Relaxed crystal structures

LiTiSbO5 (P-1), relaxed in r2SCAN:
{"group": "P-1", "cell": {"a": 5.22, "b": 8.042, "c": 6.057, "alpha": 126.58, "beta": 72.12, "gamma": 109.85}, "sites": [["Li", "2i", 0.9497, 0.171, 0.3759], ["Sb", "2i", 0.6051, 0.1957, -0.0029], ["Ti", "2i", 0.2026, 0.3678, -0.0306], ["O", "2i", 0.3289, 0.0965, 0.2247], ["O", "2i", 0.9118, 0.3106, 0.2073], ["O", "2i", 0.6816, 0.8814, 0.2239], ["O", "2i", 0.5093, 0.477, 0.1922], ["O", "2i", 0.0978, 0.6967, 0.2197]]}
